Relaxed point defects in Zn3In2Se6 (R3)

Each is one defect in a periodic cell, named by the atoms that it adds and removes. Nearby atoms may have rearranged, and its site needn't be the most stable one. Unless it was free, the lattice is the bulk crystal's, which may come from another functional.

One Se vacancy (In10Se29Zn15, charge +2), relaxed in r2SCAN+rVV10:
54
Lattice="0 -8.0336 -6.6167 10.4359 -6.0252 0 -3.4786 -10.042 6.6167" pbc="T T T"
In 0.016 -8.024 -4.499
Se 5.942 -13.848 -4.183
Se 5.939 -10.287 -4.186
Se 2.541 -7.77 -4.172
Se 2.047 -12.076 -4.131
Se 8.919 -12.025 -4.145
Se -0.99 -10.359 -4.147
In 6.991 -16.067 -3.398
In 3.48 -10.047 -3.418
In 3.517 -14.04 -3.315
Se 3.466 -18.071 -0.999
Se 6.924 -12.076 -1.026
Se -0.024 -12.025 -0.999
Se 3.482 -6.007 -1.022
Se 0.051 -16.027 -0.874
Se 6.892 -16.026 -0.769
Se 3.452 -10.073 -0.793
Se 6.924 -8.038 -0.769
Se 0.065 -4.042 -0.816
Se 6.961 -20.034 -0.723
Se 3.47 -14.025 -0.697
Zn 5.716 -22.025 -0.018
Zn 2.368 -19.931 0.009
Zn 5.61 -18.06 0.033
Zn -1.066 -18.047 -0.045
Zn 2.419 -16.178 0
Zn -1.071 -13.972 -0.026
Zn 5.837 -10.171 -0.032
Zn 9.259 -8.089 -0.02
Zn 5.679 -6.012 -0.005
Zn 5.831 -13.902 0.092
Zn 2.13 -12.066 0.054
Zn 8.879 -11.603 0.138
Zn 2.432 -4.158 0.084
Zn -1.426 -10.614 0.217
Zn 2.935 -7.92 0.179
Se 2.052 -16.069 2.426
Se -0.999 -14.323 2.415
Se 5.559 -10.039 2.417
Se 5.935 -17.865 2.47
Se 5.962 -14.311 2.503
Se 2.453 -11.816 2.456
Se 2.534 -8.29 2.507
Se -1.037 -5.8 2.462
Se -1.468 -10.087 2.561
In 0.034 -8.056 3.117
In 6.975 -20.123 3.168
In 3.468 -18.082 3.205
In 3.478 -14.068 3.197
In 0.025 -12.107 3.262
In 6.932 -12.05 3.272
Se 3.414 -14.034 5.808
Se 0.001 -12.094 5.881
Se 6.958 -16.049 5.958

One Se vacancy (In10Se29Zn15, charge -2), relaxed in r2SCAN+rVV10:
54
Lattice="0 -8.0336 -6.6167 10.4359 -6.0252 0 -3.4786 -10.042 6.6167" pbc="T T T"
Se 2.485 -7.843 -4.266
Se 9.339 -16.454 -4.204
Se 2.074 -12.071 -4.18
Se 5.963 -10.292 -4.163
Se 5.934 -13.852 -4.142
Se 9.03 -12.161 -4.134
In 0.041 -8.194 -3.499
In 6.883 -16.138 -3.369
In 3.47 -14.132 -3.398
In 3.502 -10.053 -3.387
Se -0.055 -15.965 -1.058
Se -0.041 -12.109 -0.981
Se 3.468 -18.052 -0.919
Se 0.084 -8.162 -0.897
Se 3.479 -6.047 -0.944
Se 6.943 -16.057 -0.758
Se 3.503 -14.052 -0.754
Se 3.528 -10.071 -0.772
Se 0.008 -4.07 -0.752
Se 7.134 -12.07 -0.728
Se 6.918 -8.051 -0.744
Se 6.88 -20.07 -0.582
Zn -1.235 -17.949 -0.146
Zn 2.234 -16.148 -0.101
Zn 5.85 -22.193 0.027
Zn 2.366 -19.964 -0.004
Zn -1.149 -14.023 0.023
Zn 2.16 -12.082 -0.034
Zn -1.096 -10.193 -0.004
Zn 2.409 -7.967 0.047
Zn 9.306 -7.974 -0.005
Zn 5.664 -6.029 0.032
Zn 2.397 -4.115 -0.017
Zn 5.654 -18.064 0.09
Zn 5.874 -13.945 0.12
Zn 5.902 -10.189 0.142
Zn -1.036 -6.188 0.166
Se 2.014 -16.067 2.392
Se 2.434 -11.846 2.408
Se -1.384 -9.878 2.393
Se 5.931 -17.871 2.545
Se 5.922 -14.26 2.52
Se -0.988 -14.229 2.495
Se 5.506 -10.118 2.534
Se 2.296 -8.233 2.474
In -0.319 -7.318 2.52
In 6.959 -20.159 3.219
In 3.449 -18.052 3.221
In 3.491 -14.07 3.206
In -0.032 -11.9 3.185
In 7.442 -12.005 3.272
Se 6.925 -16.091 5.696
Se 3.452 -14.059 5.848
Se -0.011 -12.021 5.84

One In vacancy (In9Se30Zn15, charge -3), relaxed in r2SCAN+rVV10:
54
Lattice="0 -8.0336 -6.6167 10.4359 -6.0252 0 -3.4786 -10.042 6.6167" pbc="T T T"
Se 9.395 -16.329 -4.172
Se 5.9 -13.853 -4.168
Se 2.084 -12.068 -4.17
Se 9.059 -12.038 -4.2
Se 5.945 -10.267 -4.194
Se 2.439 -7.855 -4.191
In 6.927 -16.09 -3.388
In 3.393 -14.221 -3.429
In 3.484 -10.071 -3.375
In -0.003 -8.061 -3.365
Se -0.01 -16.055 -0.966
Se -0.028 -12.053 -0.959
Se 6.948 -12.04 -0.958
Se 3.464 -6.021 -0.967
Se 3.474 -18.051 -0.92
Se 6.982 -20.048 -0.763
Se 6.971 -16.045 -0.778
Se 3.465 -14.06 -0.761
Se 3.456 -10.004 -0.769
Se -0.015 -8.037 -0.777
Se -0.013 -4.023 -0.77
Se 6.951 -8.037 -0.741
Zn -1.212 -17.942 -0.06
Zn 2.215 -16.164 -0.05
Zn 5.895 -22.151 -0.037
Zn 2.345 -19.963 -0.035
Zn 5.687 -18.063 -0.004
Zn -1.011 -14.067 -0.023
Zn 5.831 -13.941 0.014
Zn 2.173 -12.057 -0.022
Zn 5.824 -10.169 0.03
Zn 9.356 -7.915 0.012
Zn 5.648 -6.026 0.011
Zn 2.388 -4.106 0.004
Zn 9.101 -12.093 0.137
Zn 2.346 -7.855 0.139
Zn -1.056 -10.188 0.151
Se 2.422 -11.859 2.428
Se 5.97 -17.854 2.454
Se 2.081 -16.086 2.453
Se -0.966 -14.287 2.462
Se 5.946 -14.263 2.453
Se 5.521 -10.084 2.471
Se -1.304 -9.87 2.475
Se 2.224 -8.251 2.464
Se -0.91 -6.125 2.454
In 3.517 -18.083 3.22
In -3.407 -14.062 3.235
In 3.497 -14.05 3.2
In 7.153 -12.019 3.168
In -0.095 -11.919 3.162
Se 6.962 -16.056 5.674
Se 3.48 -14.052 5.833
Se -0.024 -12.035 5.847

One interstitial Se atom (In10Se31Zn15, charge -2), loosely relaxed in r2SCAN+rVV10:
56
Lattice="0 -8.0336 -6.6167 10.4359 -6.0252 0 -3.4786 -10.042 6.6167" pbc="T T T"
Se 4.375 -11.879 -5.305
Se 2.496 -7.966 -4.257
Se 8.99 -12.049 -4.169
Se 6.052 -14.165 -4.108
Se -0.92 -10.3 -4.127
Se 6.168 -9.864 -3.998
Se 1.492 -12.34 -3.809
In 3.501 -13.953 -3.493
In 3.39 -10.321 -3.53
In 0.049 -8.004 -3.443
In 7.059 -16.325 -3.345
Se 3.388 -6.155 -1.058
Se 6.937 -12.086 -1.035
Se 3.468 -18.114 -0.939
Se -0.06 -12.027 -0.859
Se 3.497 -10.129 -0.883
Se 6.929 -20.106 -0.757
Se 6.942 -16.124 -0.753
Se 0.027 -16.018 -0.786
Se 3.485 -14.092 -0.79
Se -0.001 -8.023 -0.794
Se -0.006 -4.018 -0.743
Se 6.987 -7.966 -0.638
Zn -1.261 -18.092 -0.106
Zn 2.21 -12.099 -0.056
Zn 5.884 -10.154 -0.09
Zn 5.809 -22.207 -0.008
Zn 2.428 -16.192 0.021
Zn -1.138 -13.963 0.017
Zn 5.833 -13.965 -0.042
Zn 9.108 -12.065 -0.045
Zn -1.127 -10.084 0.002
Zn 2.396 -8.047 -0.045
Zn 5.559 -6.003 0.046
Zn 5.635 -18.113 0.052
Zn 9.359 -7.908 0.077
Zn 2.315 -19.986 0.153
Zn 2.257 -4.39 0.291
Se 6.155 -17.812 2.44
Se 5.832 -14.387 2.394
Se -1.007 -14.289 2.44
Se 2.413 -11.758 2.365
Se 5.536 -10.169 2.385
Se -1.433 -9.867 2.406
Se 2.532 -8.273 2.411
Se -1.188 -5.885 2.405
Se 2.071 -16.007 2.455
In -0.067 -11.94 3.106
In 3.407 -13.962 3.207
In 6.859 -12.208 3.228
In 0.115 -7.973 3.217
In -3.459 -14.09 3.252
In 3.725 -17.793 3.362
Se -0.048 -11.956 5.644
Se 6.925 -16.056 5.66
Se 3.48 -14.048 5.789

One interstitial Zn atom (In10Se30Zn16, charge +2), relaxed in r2SCAN+rVV10:
56
Lattice="0 -8.0336 -6.6167 10.4359 -6.0252 0 -3.4786 -10.042 6.6167" pbc="T T T"
Se 9.348 -16.147 -4.25
Se 5.941 -13.836 -4.177
Se 2.239 -12.066 -4.243
Se 8.999 -12.042 -4.158
Se 5.975 -10.287 -4.181
Se 2.474 -7.821 -4.21
In 6.882 -16.075 -3.338
In 3.538 -14.154 -3.321
In 3.567 -9.973 -3.343
In 0.068 -7.933 -3.349
Zn 0.015 -12.045 -3.226
Se 3.47 -18.067 -0.999
Se 6.918 -12.045 -1.004
Se 3.485 -6.041 -1.006
Se 0.014 -16.076 -0.758
Se -0.003 -12.048 -0.824
Se 3.472 -10.02 -0.758
Se 0 -4.001 -0.792
Se 6.932 -20.069 -0.715
Se 6.929 -16.058 -0.749
Se 3.473 -14.078 -0.719
Se 0.007 -8.012 -0.736
Se 6.94 -8.022 -0.742
Zn 9.332 -7.907 -0.168
Zn 2.39 -4.116 -0.156
Zn 9.123 -12.018 -0.136
Zn 5.842 -22.213 0.016
Zn 2.385 -19.949 -0.001
Zn -1.32 -18.1 -0.025
Zn 5.617 -18.081 0.037
Zn 2.404 -16.214 0.048
Zn -1.158 -14.047 0.017
Zn 5.855 -13.91 0.034
Zn 2.299 -12.057 0.021
Zn -1.157 -10.054 0.001
Zn 5.884 -10.145 -0.003
Zn 2.387 -7.887 0.018
Zn 5.659 -6.008 -0.008
Se -1.005 -14.316 2.447
Se 2.467 -11.851 2.448
Se -1.423 -10.065 2.439
Se 5.521 -10.044 2.431
Se 2.486 -8.299 2.437
Se -1.107 -5.951 2.385
Se 5.934 -17.832 2.454
Se 2.041 -16.086 2.463
Se 5.946 -14.31 2.455
In 6.965 -20.07 3.186
In 3.487 -18.079 3.239
In 3.481 -14.095 3.246
In 0.018 -12.072 3.224
In 6.852 -12.06 3.298
In 0.063 -8.139 3.279
Se 6.953 -16.025 5.606
Se 3.472 -14.041 5.855
Se 0.003 -12.032 5.853

One interstitial In atom (In11Se30Zn15, charge +3), relaxed in r2SCAN+rVV10:
56
Lattice="0 -8.0336 -6.6167 10.4359 -6.0252 0 -3.4786 -10.042 6.6167" pbc="T T T"
Se 5.727 -14.106 -4.258
Se 9.296 -12.067 -4.264
Se 5.762 -10.002 -4.276
Se 1.991 -12.054 -4.183
Se 2.428 -7.797 -4.154
Se 9.411 -16.349 -4.149
In 7.001 -16.235 -3.285
In 3.249 -14.086 -3.265
In 3.299 -10.045 -3.296
In 0.058 -8.178 -3.262
In 6.927 -12.054 -3.221
Se 3.438 -18.003 -1.001
Se -0.055 -12.032 -0.978
Se 3.37 -6.023 -1.01
Se 6.931 -20.066 -0.746
Se -0.059 -16.058 -0.734
Se 6.929 -16.082 -0.717
Se 3.396 -14.03 -0.675
Se 6.908 -12.036 -0.663
Se 3.388 -10.03 -0.718
Se -0.043 -8.064 -0.674
Se 6.931 -8.002 -0.707
Se -0.043 -3.981 -0.721
Zn 2.323 -19.94 -0.251
Zn 5.841 -22.196 -0.221
Zn 5.585 -5.983 -0.206
Zn -1.344 -18.063 0.021
Zn 5.592 -18.122 -0.009
Zn 2.304 -16.182 0.041
Zn -1.122 -13.923 0.018
Zn 2.384 -4.112 0.006
Zn 5.722 -14.099 0.074
Zn 2.073 -12.049 0.084
Zn -1.121 -10.199 0.101
Zn 5.708 -9.991 0.051
Zn 2.341 -7.873 0.081
Zn 9.307 -7.873 0.066
Zn -1.153 -6.028 0.074
Se 5.917 -17.852 2.413
Se 1.985 -16.039 2.482
Se -1.003 -14.305 2.452
Se 5.912 -14.329 2.493
Se 2.414 -11.784 2.489
Se -1.502 -10.059 2.5
Se 5.473 -10.074 2.478
Se 2.418 -8.307 2.489
Se -1.045 -5.824 2.492
In 3.44 -14.025 3.189
In 6.937 -12.078 3.245
In -0.037 -12.043 3.247
In 3.531 -17.901 3.307
In -3.377 -13.928 3.322
In -0.05 -8.082 3.279
Se 6.93 -16.104 5.616
Se 3.438 -14.036 5.835
Se -0.065 -12.033 5.882

One interstitial In atom (In11Se30Zn15, charge +1), relaxed in r2SCAN+rVV10:
56
Lattice="0 -8.0336 -6.6167 10.4359 -6.0252 0 -3.4786 -10.042 6.6167" pbc="T T T"
Se 5.876 -14.205 -4.402
Se 5.815 -9.949 -4.392
Se 2.004 -12.051 -4.218
Se -0.973 -10.305 -4.158
Se 2.35 -7.766 -4.189
Se 8.887 -12.036 -4.139
In 3.428 -14.047 -3.361
In 3.352 -9.992 -3.396
In -0.086 -8.005 -3.376
In 7.032 -16.243 -3.336
In 5.567 -12.06 -2.578
Se 3.495 -17.976 -1.022
Se -0.021 -12.027 -0.958
Se 3.396 -6.012 -1.042
Se 6.944 -20.097 -0.757
Se 6.961 -16.061 -0.753
Se 3.453 -9.986 -0.753
Se 6.964 -8.07 -0.792
Se 0.017 -3.971 -0.778
Se -0.017 -16.066 -0.73
Se 3.433 -14.084 -0.686
Se 0.01 -8.057 -0.741
Se 7.1 -12.061 -0.422
Zn 2.337 -19.893 -0.25
Zn 5.627 -6.056 -0.24
Zn 5.81 -22.179 0.018
Zn -1.367 -18.05 -0.011
Zn 5.66 -18.11 -0.02
Zn -1.121 -13.932 -0.005
Zn 2.161 -12.044 0.013
Zn -1.097 -10.148 0.048
Zn 2.368 -7.868 0.046
Zn 9.314 -7.901 0.038
Zn 2.418 -4.096 -0.02
Zn 2.346 -16.197 0.084
Zn 5.781 -14.068 0.129
Zn 5.789 -10.053 0.125
Zn -0.977 -6.013 0.133
Se 5.993 -17.876 2.409
Se -1.045 -14.311 2.429
Se 2.401 -11.799 2.446
Se 2.014 -16.033 2.514
Se 5.909 -14.396 2.542
Se 5.488 -10.123 2.548
Se -1.459 -10.015 2.467
Se 2.461 -8.271 2.462
Se -0.957 -5.807 2.569
In 6.94 -20.128 3.229
In 3.569 -17.955 3.217
In 3.449 -14.012 3.227
In -0.065 -12.057 3.198
In 6.984 -12.136 3.203
In 0.029 -8.078 3.291
Se 6.877 -16.048 5.657
Se 3.427 -14.028 5.841
Se -0.06 -12.002 5.83

Se in place of one In atom (In9Se31Zn15, charge +1), relaxed in r2SCAN+rVV10:
55
Lattice="0 -8.0336 -6.6167 10.4359 -6.0252 0 -3.4786 -10.042 6.6167" pbc="T T T"
Se 5.952 -13.848 -4.173
Se 9.085 -12.155 -4.236
Se 2.079 -12.064 -4.181
Se 5.949 -10.278 -4.181
Se -0.952 -10.224 -4.231
Se 2.386 -7.818 -4.228
In 3.507 -14.067 -3.355
Se 0.025 -8.053 -3.405
In 6.977 -16.064 -3.347
In 3.501 -10.082 -3.348
Se 3.46 -18.065 -1.004
Se -0.027 -12.016 -0.976
Se 6.943 -12.039 -0.997
Se 3.476 -6.027 -0.987
Se 0 -16.027 -0.781
Se 3.472 -10.012 -0.754
Se -0.007 -4.044 -0.759
Se 6.947 -20.085 -0.745
Se 6.959 -16.052 -0.749
Se 3.472 -14.037 -0.73
Se 6.956 -8.023 -0.74
Se -0.005 -8.026 -0.568
Zn 5.865 -22.227 -0.127
Zn -1.289 -18.052 -0.107
Zn 9.346 -7.924 -0.105
Zn 2.381 -19.945 -0.005
Zn 5.639 -18.084 -0.04
Zn 2.392 -16.173 -0.007
Zn -1.105 -13.912 0.002
Zn 5.849 -13.916 0.006
Zn 9.091 -12.064 0.041
Zn 2.16 -12.043 -0.009
Zn 5.872 -10.15 -0.003
Zn 5.647 -6.036 0.014
Zn 2.404 -4.133 -0.005
Zn -1.101 -10.154 0.07
Zn 2.397 -7.886 0.055
Se 5.927 -17.934 2.41
Se 2.021 -16.116 2.437
Se -0.991 -14.277 2.44
Se 5.905 -14.31 2.439
Se 2.449 -11.84 2.431
Se 5.564 -10.022 2.44
Se -1.449 -10.008 2.502
Se 2.489 -8.274 2.479
Se -1.061 -5.742 2.466
In 3.49 -18.082 3.245
In 3.441 -14.084 3.227
In 6.926 -12.073 3.238
In 0.001 -12.015 3.242
In 0.021 -7.989 3.205
In -3.429 -14.088 3.255
Se 6.967 -16.083 5.551
Se 3.465 -14.055 5.85
Se -0.002 -12.042 5.881

Zn in place of one In atom (In9Se30Zn16, charge -1), relaxed in r2SCAN+rVV10:
55
Lattice="0 -8.0336 -6.6167 10.4359 -6.0252 0 -3.4786 -10.042 6.6167" pbc="T T T"
Se 9.416 -16.315 -4.18
Se 5.893 -13.872 -4.173
Se 9.029 -12.055 -4.179
Se 2.072 -12.047 -4.174
Se 5.948 -10.278 -4.182
Se 2.456 -7.827 -4.2
In 6.962 -16.086 -3.377
In 3.422 -14.125 -3.398
In 3.494 -10.049 -3.38
In 0.011 -8.049 -3.397
Se 3.479 -18.069 -0.967
Se -0.018 -12.027 -0.966
Se 6.963 -12.04 -0.961
Se 3.453 -6.029 -0.969
Se 0.001 -16.053 -0.903
Se 6.962 -20.077 -0.751
Se 6.966 -16.049 -0.765
Se 3.464 -14.053 -0.753
Se 3.474 -10.012 -0.768
Se -0.005 -8.034 -0.776
Se 6.952 -8.017 -0.756
Se -0.008 -4.011 -0.767
Zn 5.872 -22.196 -0.006
Zn 2.367 -19.959 -0.011
Zn 5.67 -18.073 -0.007
Zn -1.254 -18.015 -0.047
Zn 2.322 -16.177 -0.041
Zn -1.061 -13.984 -0.037
Zn 5.843 -13.929 0.002
Zn 2.176 -12.047 -0.015
Zn 5.866 -10.143 0.003
Zn 9.339 -7.903 0.002
Zn 5.637 -6.031 0.002
Zn 2.39 -4.115 0
Zn 9.142 -12.081 0.052
Zn -1.073 -10.143 0.072
Zn 2.345 -7.896 0.062
Se 5.949 -17.873 2.439
Se 2.063 -16.078 2.43
Se -0.992 -14.265 2.43
Se 5.939 -14.292 2.44
Se 2.454 -11.845 2.427
Se 5.558 -10.073 2.449
Se -1.358 -9.942 2.477
Se 2.327 -8.266 2.468
Se -0.96 -5.938 2.455
In 3.494 -18.078 3.218
In -3.443 -14.076 3.234
In 3.484 -14.066 3.221
In 7.043 -12.068 3.216
In -0.018 -11.983 3.206
Zn 0.002 -8.05 3.212
Se 6.959 -16.06 5.645
Se 3.471 -14.057 5.843
Se -0.009 -12.036 5.856

In in place of one Zn atom (In11Se30Zn14, charge +1), relaxed in r2SCAN+rVV10:
55
Lattice="0 -8.0336 -6.6167 10.4359 -6.0252 0 -3.4786 -10.042 6.6167" pbc="T T T"
Se 9.42 -16.312 -4.167
Se 5.929 -13.848 -4.188
Se 2.061 -12.054 -4.175
Se 5.952 -10.279 -4.184
Se 2.459 -7.824 -4.179
Se 9.01 -12.064 -4.071
In 6.962 -16.071 -3.378
In 3.481 -14.059 -3.372
In 3.497 -10.061 -3.381
In 0.037 -8.084 -3.336
Se 3.465 -18.06 -1.009
Se 0 -12.037 -0.994
Se 6.945 -12.039 -0.977
Se 3.452 -6.028 -1.004
Se 6.998 -19.978 -0.797
Se -0.004 -16.059 -0.78
Se 6.953 -16.045 -0.766
Se 3.484 -10.018 -0.773
Se 6.956 -8.021 -0.75
Se 0.004 -4.019 -0.764
Se 3.471 -14.045 -0.737
Se -0.006 -8.029 -0.723
In 5.834 -22.189 -0.034
Zn 2.347 -19.892 0.023
Zn -1.24 -18.088 0.008
Zn 5.621 -18.022 -0.003
Zn 2.392 -16.173 -0.004
Zn -1.04 -13.929 0.012
Zn 5.851 -13.927 0.001
Zn 9.125 -12.056 -0.003
Zn 2.182 -12.032 -0.016
Zn -1.088 -10.157 -0.001
Zn 5.867 -10.143 -0.001
Zn 9.314 -7.964 0.025
Zn 2.375 -7.903 0.014
Zn 5.597 -6.097 0.023
Zn 2.398 -4.142 0.011
Se 5.923 -17.869 2.43
Se 2.047 -16.08 2.434
Se -0.999 -14.302 2.441
Se 2.457 -11.817 2.423
Se -1.419 -10.053 2.437
Se 5.526 -10.031 2.438
Se 2.477 -8.268 2.447
Se -1.004 -5.813 2.429
Se 5.953 -14.303 2.455
In 6.971 -12.034 3.147
In 3.476 -18.079 3.233
In 3.474 -14.061 3.151
In 0.016 -12.05 3.227
In 0.019 -8.051 3.219
In -3.435 -14.033 3.252
Se 7.008 -16.165 5.592
Se 3.347 -14.044 5.795
Se -0.006 -12.056 5.865

In in place of one Zn atom (In11Se30Zn14, charge -1), loosely relaxed in r2SCAN+rVV10:
55
Lattice="0 -8.0336 -6.6167 10.4359 -6.0252 0 -3.4786 -10.042 6.6167" pbc="T T T"
Se 5.966 -13.816 -4.179
Se 2.083 -12.048 -4.2
Se -1 -10.393 -4.185
Se 5.991 -10.277 -4.192
Se 2.41 -7.804 -4.152
Se 8.951 -12.16 -4.081
In 6.985 -16.064 -3.43
In 3.487 -14.102 -3.359
In 3.514 -10.05 -3.43
In -0.022 -8.15 -3.338
Se 3.473 -18.052 -0.991
Se 0.006 -12.033 -0.969
Se 3.462 -6.032 -0.967
Se 6.954 -12.048 -0.923
Se -0.022 -16.052 -0.804
Se 6.968 -16.037 -0.809
Se 3.499 -10.018 -0.81
Se 6.969 -8.011 -0.754
Se 0.028 -4.017 -0.808
Se 6.991 -19.972 -0.714
Se 3.462 -14.061 -0.672
Se 0.006 -8.053 -0.703
In 5.803 -22.192 -0.015
Zn 2.37 -19.916 0.014
Zn -1.241 -18.068 0.034
Zn 5.63 -17.981 0.034
Zn 2.345 -16.192 0.024
Zn 5.848 -13.955 0.038
Zn 2.198 -12.012 -0.003
Zn 9.173 -12.037 0.001
Zn -1.103 -10.161 0.03
Zn 5.865 -10.129 0.01
Zn 9.339 -8.006 0.017
Zn 2.385 -7.927 0.026
Zn 5.631 -6.05 0.032
Zn 2.386 -4.123 0.001
Zn -1.04 -13.927 0.057
Se 5.894 -17.687 2.443
Se 1.921 -16.151 2.443
Se 2.492 -11.745 2.425
Se 5.523 -9.998 2.427
Se 2.48 -8.347 2.436
Se -0.909 -5.77 2.413
Se 5.915 -14.362 2.464
Se -0.97 -14.279 2.467
Se -1.446 -10.053 2.46
In 3.404 -14.092 3.04
In 6.923 -20.029 3.137
In 3.476 -18.052 3.218
In 7.008 -12.057 3.155
In 0.045 -12.032 3.216
In 0.025 -8.039 3.173
Se 7.009 -16.163 5.619
Se 3.347 -14.044 5.729
Se 0.006 -12.031 5.871
